Relaxed structures from a DFT study of the reaction O-H* + NiCp2 → O-Ni(C5H5)* + CpH (first ligand exchange) on α-cristobalite SiO2(101) with 4.9 single silanols per nm²

They can include metastable forms and reference structures, such as a clean host or a free molecule. Learned potentials proposed many of the starting structures, and made any amorphous part.

A slab (C10H26NiO64Si32, net moment 2 μB), relaxed in r2SCAN+rVV10 with the first 40 atoms held:
133
Lattice="12.8567 0 0 -2.0524 12.6918 0 0 0 27.5" pbc="T T F"
H 7.08 2.814 6
H 3.353 5.987 6
H -0.375 9.16 6
H 8.755 12.333 6
H 1.73 0.184 6.474
H 10.859 3.357 6.474
H 7.132 6.53 6.474
H 3.405 9.703 6.474
O 5.86 1.102 7.332
O 2.133 4.275 7.332
O 11.262 7.448 7.332
O 7.535 10.621 7.332
Si 6.589 2.542 7.355
Si 2.862 5.715 7.355
Si -0.866 8.888 7.355
Si 8.264 12.061 7.355
Si 2.254 0.295 7.843
O 9.267 0.518 7.773
Si 11.383 3.467 7.843
O 5.539 3.691 7.773
Si 7.656 6.64 7.843
O 1.812 6.864 7.773
Si 3.929 9.813 7.843
O 10.941 10.037 7.773
O 0 2.816 7.898
O 9.129 5.989 7.898
O 5.402 9.162 7.898
O 1.675 12.335 7.898
Si 5.232 0.017 8.345
O 2.383 1.84 8.29
Si 1.505 3.19 8.345
O 11.512 5.013 8.29
Si 10.634 6.363 8.345
O 7.785 8.186 8.29
Si 6.907 9.536 8.345
O 4.058 11.358 8.29
O 7.806 2.577 8.414
O 4.078 5.75 8.414
O 0.351 8.923 8.414
O 9.481 12.096 8.414
Si 1.651 8.066 8.849
Si 10.783 11.241 8.849
Si 9.104 1.72 8.857
O 10.408 2.673 8.864
Si 5.373 4.892 8.851
O 6.681 5.842 8.865
O 2.954 9.021 8.864
O -0.773 12.196 8.862
O 5.26 0.658 9.822
O 1.531 3.831 9.822
O 10.659 6.969 9.842
O 6.936 10.148 9.84
O 5.128 4.33 10.344
O 1.452 7.498 10.346
O 10.611 10.671 10.349
O 8.904 1.161 10.361
O 0.065 2.169 11.227
O 5.485 8.449 11.229
O 1.757 11.661 11.213
Si 4.591 0.389 11.259
Si 0.861 3.579 11.262
O 9.184 5.332 11.293
Si 10.009 6.727 11.297
Si 6.27 9.867 11.28
O 3.564 1.582 11.605
O -0.154 4.787 11.597
O 9.016 7.959 11.627
O 5.25 11.071 11.625
Si 9.375 1.342 11.903
Si 5.641 4.481 11.871
Si 1.941 7.695 11.876
Si 11.079 10.9 11.881
O 7.109 3.839 12.007
O 10.856 0.739 12.113
O 3.405 7.058 12.097
O -0.313 10.275 12.152
O 9.471 2.896 12.335
O 5.781 6.037 12.307
O 2.07 9.258 12.27
O -1.657 12.463 12.259
O 5.753 0.39 12.382
Si 12.395 1.137 12.367
O 2.023 3.58 12.384
Si 8.621 4.268 12.386
O 11.163 6.713 12.43
Si 4.949 7.421 12.368
O 7.407 9.846 12.431
Si 1.242 10.641 12.37
O 8.342 0.511 12.833
Si 3.331 2.706 12.751
O 4.61 3.693 12.836
Si -0.34 5.886 12.777
O 0.888 6.935 12.831
Si 8.79 9.08 12.777
O 10.008 10.139 12.817
Si 5.015 12.213 12.751
O -0.287 1.829 13.829
O 5.125 8.134 13.824
O 1.478 11.349 13.821
O 8.769 4.874 13.882
H 8.601 5.81 14.032
H -0.986 8.576 14.089
H 0.616 1.897 14.167
O 2.979 1.984 14.166
O -0.425 5.176 14.226
O 8.588 8.351 14.217
H 2.384 11.309 14.161
O 4.641 11.51 14.174
H 3.311 1.089 14.299
H 12.064 4.286 14.265
H 5.939 7.961 14.307
H 5.033 10.65 14.36
H 9.352 8.35 14.819
H 2.53 8.703 14.884
C -1.231 8.716 15.13
H -0.766 10.874 15.45
H 1.738 6.241 15.605
H 11.034 6.665 15.792
C 2.268 8.391 15.883
C -1.111 9.934 15.853
C 11.164 7.71 16.031
C 1.861 7.086 16.265
Ni 0.244 8.463 16.668
C 2.245 9.218 17.038
H 2.483 10.27 17.072
C -1.486 9.681 17.199
C 11.011 8.312 17.31
C 1.588 7.105 17.66
H -1.487 10.402 18.002
C 1.826 8.422 18.139
H 10.699 7.809 18.212
H 1.245 6.269 18.25
H 1.696 8.762 19.154

A slab (C10H26NiO64Si32, net moment 2 μB), relaxed in r2SCAN+rVV10 with the first 40 atoms held:
133
Lattice="12.8567 0 0 -2.0524 12.6918 0 0 0 27.5" pbc="T T F"
H 7.08 2.814 6
H 3.353 5.987 6
H -0.375 9.16 6
H 8.755 12.333 6
H 1.73 0.184 6.474
H 10.859 3.357 6.474
H 7.132 6.53 6.474
H 3.405 9.703 6.474
O 5.86 1.102 7.332
O 2.133 4.275 7.332
O 11.262 7.448 7.332
O 7.535 10.621 7.332
Si 6.589 2.542 7.355
Si 2.862 5.715 7.355
Si -0.866 8.888 7.355
Si 8.264 12.061 7.355
Si 2.254 0.295 7.843
O 9.267 0.518 7.773
Si 11.383 3.467 7.843
O 5.539 3.691 7.773
Si 7.656 6.64 7.843
O 1.812 6.864 7.773
Si 3.929 9.813 7.843
O 10.941 10.037 7.773
O 0 2.816 7.898
O 9.129 5.989 7.898
O 5.402 9.162 7.898
O 1.675 12.335 7.898
Si 5.232 0.017 8.345
O 2.383 1.84 8.29
Si 1.505 3.19 8.345
O 11.512 5.013 8.29
Si 10.634 6.363 8.345
O 7.785 8.186 8.29
Si 6.907 9.536 8.345
O 4.058 11.358 8.29
O 7.806 2.577 8.414
O 4.078 5.75 8.414
O 0.351 8.923 8.414
O 9.481 12.096 8.414
Si 5.374 4.893 8.848
Si 9.103 1.72 8.855
O 10.409 2.672 8.865
O 6.681 5.842 8.866
Si 1.653 8.066 8.852
O 2.954 9.023 8.862
Si 10.78 11.238 8.855
O -0.774 12.193 8.863
O 5.27 0.658 9.823
O 1.514 3.817 9.832
O 10.669 6.978 9.835
O 6.94 10.173 9.825
O 5.129 4.323 10.338
O 8.893 1.167 10.36
O 1.479 7.504 10.356
O 10.588 10.669 10.357
O 5.526 8.459 11.225
O 1.746 11.669 11.2
Si 4.588 0.389 11.252
O 0.064 2.16 11.266
Si 0.856 3.575 11.283
O 9.229 5.31 11.27
Si 10.023 6.723 11.288
Si 6.282 9.891 11.264
O 3.566 1.587 11.593
O -0.146 4.789 11.634
O 9.001 7.936 11.607
O 5.236 11.075 11.605
Si 9.363 1.342 11.901
Si 5.646 4.492 11.86
Si 1.958 7.718 11.889
Si 11.059 10.869 11.895
O 7.118 3.853 11.994
O 10.836 0.729 12.114
O 3.431 7.107 12.135
O -0.318 10.27 12.13
O 5.784 6.045 12.285
O 2.074 9.284 12.273
O -1.695 12.433 12.287
O 5.742 0.384 12.389
Si 12.375 1.117 12.387
O 9.462 2.892 12.35
O 2.027 3.567 12.399
Si 8.63 4.281 12.37
O 11.176 6.741 12.418
Si 4.984 7.444 12.375
O 7.439 9.92 12.394
Si 1.227 10.652 12.359
Si 3.344 2.702 12.748
Si 5.007 12.203 12.742
O 8.326 0.512 12.832
O 4.615 3.7 12.825
Si -0.333 5.917 12.792
O 0.908 6.95 12.835
Si 8.761 9.055 12.753
O 10.021 10.066 12.841
O 8.788 5.074 13.78
O 5.225 8.146 13.829
O 1.45 11.382 13.806
O 12.515 1.792 13.862
H 3.281 1.026 14.223
H 0.554 1.903 14.205
O 3.059 1.964 14.171
H 6.388 2.128 14.199
H 6.135 8.105 14.158
O 8.416 8.319 14.165
H 2.349 11.32 14.157
O 4.665 11.481 14.165
H 11.97 4.401 14.329
O -0.429 5.243 14.258
H 8.776 7.431 14.285
H 4.991 10.581 14.283
H 8.553 4.606 14.594
C 6.85 2.699 14.988
H 8.794 1.647 15.312
H 5.316 4.263 15.411
C 8.124 2.452 15.572
C 6.283 3.836 15.628
C 8.345 3.44 16.575
C 7.205 4.294 16.609
H 3.687 12.224 16.616
H 3.818 1.373 17.052
Ni 6.572 2.255 17.071
H 9.21 3.51 17.216
H 7.059 5.128 17.277
C 5.74 0.284 17.389
C 4.73 1.257 17.618
C 6.787 0.511 18.323
H 5.653 12.64 18.395
C 5.152 2.086 18.693
C 6.424 1.625 19.129
H 4.61 2.928 19.094
H 7.014 2.051 19.925

A slab (C10H26NiO64Si32, net moment 2 μB), relaxed in r2SCAN+rVV10 with the first 40 atoms held:
133
Lattice="12.8567 0 0 -2.0524 12.6918 0 0 0 27.5" pbc="T T F"
H 7.08 2.814 6
H 3.353 5.987 6
H -0.375 9.16 6
H 8.755 12.333 6
H 1.73 0.184 6.474
H 10.859 3.357 6.474
H 7.132 6.53 6.474
H 3.405 9.703 6.474
O 5.86 1.102 7.332
O 2.133 4.275 7.332
O 11.262 7.448 7.332
O 7.535 10.621 7.332
Si 6.589 2.542 7.355
Si 2.862 5.715 7.355
Si -0.866 8.888 7.355
Si 8.264 12.061 7.355
Si 2.254 0.295 7.843
O 9.267 0.518 7.773
Si 11.383 3.467 7.843
O 5.539 3.691 7.773
Si 7.656 6.64 7.843
O 1.812 6.864 7.773
Si 3.929 9.813 7.843
O 10.941 10.037 7.773
O 0 2.816 7.898
O 9.129 5.989 7.898
O 5.402 9.162 7.898
O 1.675 12.335 7.898
Si 5.232 0.017 8.345
O 2.383 1.84 8.29
Si 1.505 3.19 8.345
O 11.512 5.013 8.29
Si 10.634 6.363 8.345
O 7.785 8.186 8.29
Si 6.907 9.536 8.345
O 4.058 11.358 8.29
O 7.806 2.577 8.414
O 4.078 5.75 8.414
O 0.351 8.923 8.414
O 9.481 12.096 8.414
Si 9.105 1.718 8.847
Si 10.778 11.242 8.845
O 10.407 2.674 8.863
Si 5.378 4.893 8.851
O 6.681 5.846 8.864
Si 1.65 8.066 8.857
O 2.953 9.02 8.864
O -0.772 12.191 8.864
O 5.262 0.626 9.839
O 1.566 3.816 9.829
O 10.64 6.99 9.836
O 6.923 10.173 9.826
O 8.907 1.121 10.331
O 5.182 4.319 10.349
O 10.553 10.687 10.341
O 1.454 7.508 10.363
O 0.094 2.12 11.19
O 5.472 8.491 11.222
Si 4.63 0.368 11.296
Si 0.888 3.529 11.257
O 9.203 5.342 11.282
Si 10.002 6.749 11.299
Si 6.261 9.907 11.271
O 1.767 11.656 11.293
O 3.603 1.577 11.629
O -0.133 4.729 11.591
O 5.244 11.109 11.63
O 9.024 7.969 11.684
Si 9.408 1.333 11.854
Si 5.689 4.525 11.873
Si 1.934 7.676 11.902
Si 11.069 10.872 11.859
O -0.334 10.197 12.022
O 10.882 0.699 12.06
O 7.145 3.878 12.093
O 3.413 7.072 12.112
O 9.55 2.901 12.207
Si 12.414 1.095 12.33
O 5.802 6.085 12.263
O -1.618 12.431 12.277
O 5.779 0.378 12.429
O 2.025 3.501 12.411
Si 8.688 4.257 12.377
O 11.191 6.714 12.401
Si 4.958 7.458 12.367
O 2.017 9.226 12.353
O 7.414 9.896 12.396
Si 1.186 10.61 12.392
Si -0.354 5.838 12.748
O 8.366 0.577 12.82
Si 3.399 2.719 12.752
O 4.633 3.753 12.834
O 0.911 6.841 12.841
Si 8.766 9.116 12.806
O 10.014 10.145 12.831
Si 5.073 12.232 12.793
O -0.276 1.829 13.785
O 5.129 8.152 13.827
O 8.837 4.844 13.879
O 1.32 11.23 13.884
H 1.332 12.185 14.004
H -1.048 8.507 14.084
H 0.558 1.675 14.24
O 3.196 1.963 14.191
H -0.465 4.129 14.178
H 9.731 4.977 14.212
O -0.643 5.078 14.161
H 6.007 8.14 14.229
O 8.466 8.499 14.269
H 4.723 10.631 14.318
O 4.951 11.564 14.256
H 9.216 8.277 14.84
H 3.762 2.24 14.915
H 2.45 8.769 14.9
C -1.295 8.63 15.126
H 1.759 6.254 15.548
H -0.882 10.792 15.463
H 11.018 6.56 15.778
C 2.204 8.413 15.888
C -1.208 9.843 15.86
C 11.121 7.607 16.018
C 1.844 7.083 16.234
Ni 0.179 8.397 16.662
C 2.146 9.206 17.064
H 2.344 10.265 17.12
C 11.273 9.573 17.202
C 10.947 8.195 17.302
C 1.562 7.054 17.627
H -1.604 10.287 18.011
C 1.749 8.367 18.141
H 1.24 6.192 18.192
H 10.644 7.677 18.198
H 1.6 8.675 19.165

A slab (C10H26NiO64Si32, net moment 2 μB), relaxed in r2SCAN+rVV10 with the first 40 atoms held:
133
Lattice="12.8567 0 0 -2.0524 12.6918 0 0 0 27.5" pbc="T T F"
H 7.08 2.814 6
H 3.353 5.987 6
H -0.375 9.16 6
H 8.755 12.333 6
H 1.73 0.184 6.474
H 10.859 3.357 6.474
H 7.132 6.53 6.474
H 3.405 9.703 6.474
O 5.86 1.102 7.332
O 2.133 4.275 7.332
O 11.262 7.448 7.332
O 7.535 10.621 7.332
Si 6.589 2.542 7.355
Si 2.862 5.715 7.355
Si -0.866 8.888 7.355
Si 8.264 12.061 7.355
Si 2.254 0.294 7.843
O 9.266 0.518 7.774
Si 11.383 3.467 7.843
O 5.539 3.691 7.774
Si 7.656 6.64 7.843
O 1.812 6.864 7.774
Si 3.929 9.813 7.843
O 10.942 10.037 7.774
O 0 2.816 7.898
O 9.129 5.989 7.898
O 5.402 9.162 7.898
O 1.675 12.335 7.898
Si 5.232 0.017 8.345
O 2.383 1.84 8.29
Si 1.505 3.19 8.345
O 11.512 5.013 8.29
Si 10.634 6.363 8.345
O 7.785 8.186 8.29
Si 6.907 9.536 8.345
O 4.058 11.358 8.29
O 7.806 2.577 8.414
O 4.078 5.75 8.414
O 0.351 8.923 8.414
O 9.48 12.096 8.414
Si 9.103 1.722 8.842
O 10.411 2.669 8.866
Si 5.378 4.892 8.851
O 6.679 5.85 8.864
Si 1.646 8.064 8.851
O 2.954 9.014 8.866
Si 10.78 11.239 8.854
O -0.773 12.193 8.864
O 5.256 0.645 9.832
O 1.558 3.813 9.831
O 10.68 7.012 9.818
O 6.924 10.138 9.848
O 8.865 1.154 10.332
O 5.203 4.311 10.347
O 1.411 7.483 10.339
O 10.589 10.683 10.358
O 9.273 5.299 11.205
Si 4.628 0.368 11.29
O 0.168 2.121 11.274
Si 0.939 3.542 11.292
Si 10.036 6.725 11.263
O 5.497 8.507 11.336
Si 6.316 9.902 11.325
O 1.831 11.621 11.263
O -0.101 4.73 11.629
O 8.996 7.905 11.622
O 3.591 1.549 11.661
O 5.329 11.123 11.693
Si 9.433 1.345 11.829
O 10.896 0.677 11.935
Si 5.712 4.499 11.873
Si 1.943 7.638 11.859
Si 11.1 10.853 11.886
O 3.411 6.978 11.986
O 7.194 3.895 12.076
O -0.281 10.234 12.068
O 9.588 2.898 12.244
Si 12.404 1.088 12.35
Si 8.737 4.269 12.34
O 5.807 6.059 12.284
O 2.086 9.192 12.278
O -1.66 12.402 12.339
O 5.802 0.39 12.401
O 2.103 3.557 12.411
O 11.202 6.73 12.38
Si 4.921 7.407 12.367
O 7.501 9.888 12.428
Si 1.262 10.58 12.372
O 8.417 0.591 12.833
Si 3.427 2.7 12.799
O 4.691 3.705 12.833
Si -0.346 5.859 12.761
O 0.927 6.854 12.847
Si 8.826 9.022 12.785
O 10.078 10.043 12.838
Si 5.093 12.284 12.796
O 12.504 1.851 13.786
O 8.919 4.962 13.806
O 5.033 8.078 13.845
O 1.396 11.241 13.854
H 8.237 11.792 13.981
H 9.825 4.991 14.145
O -0.701 5.141 14.179
H 8.511 7.369 14.238
O 8.693 8.315 14.236
H 2.284 11.315 14.222
O 3.306 2.057 14.276
H -0.36 4.246 14.301
O 4.805 11.689 14.278
H 2.862 1.208 14.354
H 12.142 1.374 14.545
H 4.768 7.551 14.601
H 5.541 11.316 14.776
C 8.563 12.207 14.92
H 9.076 1.083 15.339
H 10.386 11.007 15.383
C 9.974 0.566 15.642
H 6.288 9.35 15.579
C 9.709 11.799 15.661
C 6.573 9.743 16.545
C 10.724 0.8 16.827
Ni 7.903 11.444 16.804
C 9.773 12.594 16.837
H 8.465 8.638 16.945
H 4.983 11.249 17.017
C 7.729 9.352 17.276
C 5.894 10.742 17.299
H 10.487 1.522 17.593
H 10.517 12.512 17.615
C 7.763 10.106 18.48
C 6.633 10.97 18.491
H 8.523 10.048 19.244
H 6.383 11.68 19.264

A slab (C5H20NiO64Si32, net moment 2 μB), relaxed in r2SCAN+rVV10 with the first 40 atoms held:
122
Lattice="12.8567 0 0 -2.0524 12.6918 0 0 0 27.5" pbc="T T F"
H 7.08 2.814 6
H 3.353 5.987 6
H -0.375 9.16 6
H 8.755 12.333 6
H 1.73 0.184 6.474
H 10.859 3.357 6.474
H 7.132 6.53 6.474
H 3.405 9.703 6.474
O 5.86 1.102 7.332
O 2.133 4.275 7.332
O 11.262 7.448 7.332
O 7.535 10.621 7.332
Si 6.589 2.542 7.355
Si 2.862 5.715 7.355
Si -0.866 8.888 7.355
Si 8.264 12.061 7.355
Si 2.254 0.295 7.843
O 9.267 0.518 7.773
Si 11.383 3.467 7.843
O 5.539 3.691 7.773
Si 7.656 6.64 7.843
O 1.812 6.864 7.773
Si 3.929 9.813 7.843
O 10.941 10.037 7.773
O 0 2.816 7.898
O 9.129 5.989 7.898
O 5.402 9.162 7.898
O 1.675 12.335 7.898
Si 5.232 0.017 8.345
O 2.383 1.84 8.29
Si 1.505 3.19 8.345
O 11.512 5.013 8.29
Si 10.634 6.363 8.345
O 7.785 8.186 8.29
Si 6.907 9.536 8.345
O 4.058 11.358 8.29
O 7.806 2.577 8.414
O 4.078 5.75 8.414
O 0.351 8.923 8.414
O 9.481 12.096 8.414
Si 9.105 1.72 8.852
O 10.406 2.676 8.864
Si 5.377 4.89 8.854
O 6.679 5.847 8.864
Si 1.652 8.068 8.858
O 2.956 9.019 8.862
Si 10.78 11.238 8.853
O -0.777 12.195 8.862
O 5.274 0.681 9.806
O 1.519 3.822 9.831
O 10.648 7.001 9.826
O 6.908 10.173 9.829
O 5.18 4.303 10.347
O 10.576 10.663 10.348
O 8.919 1.149 10.355
O 1.475 7.521 10.371
O 1.705 11.707 11.142
Si 4.54 0.426 11.214
O 9.148 5.372 11.243
O 0.002 2.214 11.256
Si 0.837 3.604 11.272
Si 9.956 6.777 11.26
O 5.446 8.534 11.277
Si 6.233 9.949 11.273
O 3.527 1.649 11.503
O -0.14 4.85 11.596
O 8.953 8.002 11.58
O 5.22 11.164 11.606
Si 9.366 1.38 11.895
Si 5.617 4.515 11.892
Si 1.906 7.78 11.916
Si 11.058 10.893 11.88
O -0.329 10.298 12.129
O 10.827 0.771 12.189
O 7.097 3.935 12.167
O 5.713 6.086 12.248
O 3.366 7.16 12.226
O -1.704 12.466 12.233
O 9.476 2.949 12.256
O 2.023 9.341 12.286
O 5.697 0.472 12.352
Si 12.381 1.15 12.389
O 1.983 3.582 12.417
Si 8.643 4.326 12.382
O 11.105 6.788 12.4
Si 4.93 7.485 12.409
O 7.399 9.983 12.398
Si 1.213 10.753 12.384
Si 3.309 2.697 12.72
Si -0.404 5.961 12.745
Si 8.728 9.119 12.733
Si 4.959 12.318 12.71
O 8.293 0.602 12.832
O 4.567 3.715 12.829
O 0.834 6.996 12.85
O 9.997 10.113 12.833
O 1.518 11.545 13.731
O 8.886 5.009 13.844
O -0.215 1.806 13.859
O 5.232 8.12 13.881
H 3.253 0.915 14.066
O 3.014 1.86 14.084
H 6.165 8.109 14.143
O 8.375 8.381 14.146
H 0.7 1.754 14.17
H 9.795 4.967 14.17
O -0.737 5.227 14.163
O 4.6 11.61 14.158
H -0.338 4.365 14.324
H 8.755 7.508 14.295
H 5.205 10.919 14.451
Ni 2.632 10.879 15.081
H 2.87 8.025 15.262
C 2.713 8.9 15.874
H 0.492 9.124 15.901
C 1.46 9.471 16.23
H 4.798 9.508 16.374
C 3.738 9.696 16.457
C 1.711 10.635 16.997
C 3.125 10.779 17.139
H 0.965 11.318 17.375
H 3.633 11.569 17.67

A slab (C5H20NiO64Si32, net moment 2 μB), relaxed in r2SCAN+rVV10 with the first 40 atoms held:
122
Lattice="12.8567 0 0 -2.0524 12.6918 0 0 0 27.5" pbc="T T F"
H 7.08 2.814 6
H 3.353 5.987 6
H -0.375 9.16 6
H 8.755 12.333 6
H 1.73 0.184 6.474
H 10.859 3.357 6.474
H 7.132 6.53 6.474
H 3.405 9.703 6.474
O 5.86 1.102 7.332
O 2.133 4.275 7.332
O 11.262 7.448 7.332
O 7.535 10.621 7.332
Si 6.589 2.542 7.355
Si 2.862 5.715 7.355
Si -0.866 8.888 7.355
Si 8.264 12.061 7.355
Si 2.254 0.295 7.843
O 9.267 0.518 7.773
Si 11.383 3.467 7.843
O 5.539 3.691 7.773
Si 7.656 6.64 7.843
O 1.812 6.864 7.773
Si 3.929 9.813 7.843
O 10.941 10.037 7.773
O 0 2.816 7.898
O 9.129 5.989 7.898
O 5.402 9.162 7.898
O 1.675 12.335 7.898
Si 5.232 0.017 8.345
O 2.383 1.84 8.29
Si 1.505 3.19 8.345
O 11.512 5.013 8.29
Si 10.634 6.363 8.345
O 7.785 8.186 8.29
Si 6.907 9.536 8.345
O 4.058 11.358 8.29
O 7.806 2.577 8.414
O 4.078 5.75 8.414
O 0.351 8.923 8.414
O 9.481 12.096 8.414
Si 9.104 1.718 8.855
O 10.406 2.674 8.865
Si 5.377 4.892 8.857
O 6.681 5.846 8.864
Si 1.65 8.068 8.859
O 2.958 9.016 8.862
Si 10.78 11.238 8.854
O -0.777 12.196 8.862
O 5.267 0.673 9.811
O 1.519 3.82 9.83
O 10.643 6.993 9.829
O 6.938 10.174 9.822
O 10.579 10.665 10.35
O 8.907 1.146 10.357
O 5.18 4.342 10.366
O 1.454 7.535 10.372
Si 4.551 0.406 11.227
O 0.01 2.191 11.244
O 5.474 8.498 11.229
Si 6.25 9.921 11.25
O 1.729 11.681 11.169
Si 0.834 3.588 11.268
O 9.169 5.341 11.253
Si 9.96 6.757 11.266
O 3.537 1.625 11.532
O -0.155 4.823 11.594
O 8.947 7.972 11.593
O 5.214 11.124 11.554
Si 9.352 1.35 11.902
Si 5.612 4.535 11.917
Si 1.897 7.77 11.917
Si 11.06 10.881 11.885
O -0.326 10.289 12.128
O 10.824 0.757 12.176
O 7.091 3.949 12.182
O 3.368 7.151 12.172
O 9.444 2.914 12.289
O 5.706 6.096 12.328
O 2.02 9.321 12.329
O -1.708 12.453 12.251
O 5.72 0.448 12.356
Si 12.375 1.137 12.382
O 1.981 3.57 12.41
Si 8.643 4.311 12.398
O 11.114 6.777 12.4
Si 4.918 7.502 12.391
O 7.397 9.962 12.39
Si 1.215 10.736 12.413
Si 3.308 2.693 12.729
Si -0.404 5.936 12.746
Si 8.726 9.101 12.738
Si 4.965 12.249 12.685
O 8.297 0.534 12.832
O 4.561 3.716 12.838
O 0.843 6.958 12.846
O 9.996 10.094 12.827
O -0.234 1.816 13.847
O 5.167 8.25 13.828
O 1.47 11.534 13.761
O 8.893 4.999 13.856
H 3.193 0.92 14.075
O 3.008 1.876 14.106
H 4.882 10.527 14.129
O 4.594 11.452 14.085
H 0.679 1.772 14.164
H 9.807 4.971 14.173
O -0.743 5.196 14.159
H 6.078 8.203 14.155
O 8.37 8.377 14.156
H -0.376 4.316 14.296
H 8.736 7.499 14.308
Ni 2.66 11.559 15.198
H 4.392 1.258 16.765
C 4.523 0.192 16.874
C 1.427 11.918 16.948
H 0.369 12.121 16.882
C 3.712 12.197 16.937
H 4.689 12.65 16.878
C 2.025 10.637 17.031
C 3.441 10.805 17.022
H 1.502 9.693 17.053
H 4.173 10.013 17.07

A slab (C5H20NiO64Si32, net moment 2 μB), relaxed in r2SCAN+rVV10 with the first 40 atoms held:
122
Lattice="12.8567 0 0 -2.0524 12.6918 0 0 0 27.5" pbc="T T F"
H 7.08 2.814 6
H 3.353 5.987 6
H -0.375 9.16 6
H 8.755 12.333 6
H 1.73 0.184 6.474
H 10.859 3.357 6.474
H 7.132 6.53 6.474
H 3.405 9.703 6.474
O 5.86 1.102 7.332
O 2.133 4.275 7.332
O 11.262 7.448 7.332
O 7.535 10.621 7.332
Si 6.589 2.542 7.355
Si 2.862 5.715 7.355
Si -0.866 8.888 7.355
Si 8.264 12.061 7.355
Si 2.254 0.295 7.843
O 9.267 0.518 7.773
Si 11.383 3.467 7.843
O 5.539 3.691 7.773
Si 7.656 6.64 7.843
O 1.812 6.864 7.773
Si 3.929 9.813 7.843
O 10.941 10.037 7.773
O 0 2.816 7.898
O 9.129 5.989 7.898
O 5.402 9.162 7.898
O 1.675 12.335 7.898
Si 5.232 0.017 8.345
O 2.383 1.84 8.29
Si 1.505 3.19 8.345
O 11.512 5.013 8.29
Si 10.634 6.363 8.345
O 7.785 8.186 8.29
Si 6.907 9.536 8.345
O 4.058 11.358 8.29
O 7.806 2.577 8.414
O 4.078 5.75 8.414
O 0.351 8.923 8.414
O 9.481 12.096 8.414
Si 9.104 1.72 8.853
O 10.406 2.674 8.863
Si 5.375 4.889 8.862
O 6.679 5.846 8.862
Si 1.651 8.066 8.852
O 2.953 9.021 8.865
Si 10.782 11.24 8.854
O -0.773 12.194 8.863
O 5.266 0.674 9.809
O 1.526 3.84 9.818
O 10.643 6.997 9.828
O 6.919 10.169 9.828
O 8.908 1.151 10.355
O 5.171 4.327 10.363
O 1.451 7.51 10.357
O 10.608 10.682 10.365
Si 4.539 0.47 11.227
O -0.002 2.216 11.203
O 9.127 5.376 11.249
O 1.697 11.735 11.189
Si 0.84 3.608 11.254
Si 9.95 6.773 11.263
O 5.452 8.516 11.257
Si 6.233 9.936 11.264
O 3.53 1.682 11.503
O -0.159 4.844 11.563
O 8.964 8.013 11.581
O 5.214 11.15 11.58
Si 9.34 1.382 11.9
Si 5.583 4.514 11.923
Si 1.892 7.742 11.898
Si 11.03 10.933 11.91
O 10.813 0.794 12.186
O 7.072 3.94 12.179
O 3.358 7.15 12.183
O -0.351 10.36 12.235
O 9.442 2.951 12.266
O 5.697 6.086 12.302
O 2.003 9.319 12.252
Si 1.211 10.715 12.346
O -1.73 12.503 12.269
O 5.697 0.456 12.358
Si 12.36 1.2 12.368
O 1.965 3.583 12.403
Si 8.615 4.332 12.389
O 11.099 6.777 12.402
Si 4.915 7.489 12.402
O 7.388 9.972 12.399
Si -0.414 5.932 12.734
Si 8.719 9.117 12.741
Si 4.958 12.282 12.712
O 8.283 0.58 12.832
Si 3.274 2.675 12.785
O 0.821 6.975 12.838
O 9.973 10.138 12.845
O 4.538 3.712 12.852
O -0.24 1.918 13.813
O 8.867 5.022 13.848
O 1.555 11.437 13.791
O 5.157 8.196 13.855
H 2.504 11.457 14.02
O 2.965 1.845 14.093
H 0.692 1.922 14.092
O -0.733 5.173 14.139
O 4.556 11.542 14.116
H -0.406 4.27 14.23
H 9.775 4.971 14.175
H 6.063 8.151 14.191
O 8.392 8.375 14.154
H 8.735 7.483 14.279
H 4.924 10.665 14.275
Ni 2.628 0.285 15.051
H 10.651 12.282 15.448
H -0.363 10.351 15.712
C -1.271 12.366 15.981
C -0.303 11.343 16.133
C 1.259 0.838 16.655
H 0.758 1.792 16.703
C 0.793 11.877 16.863
H 1.698 11.352 17.127
C 2.53 0.535 17.195
H 3.174 1.222 17.723
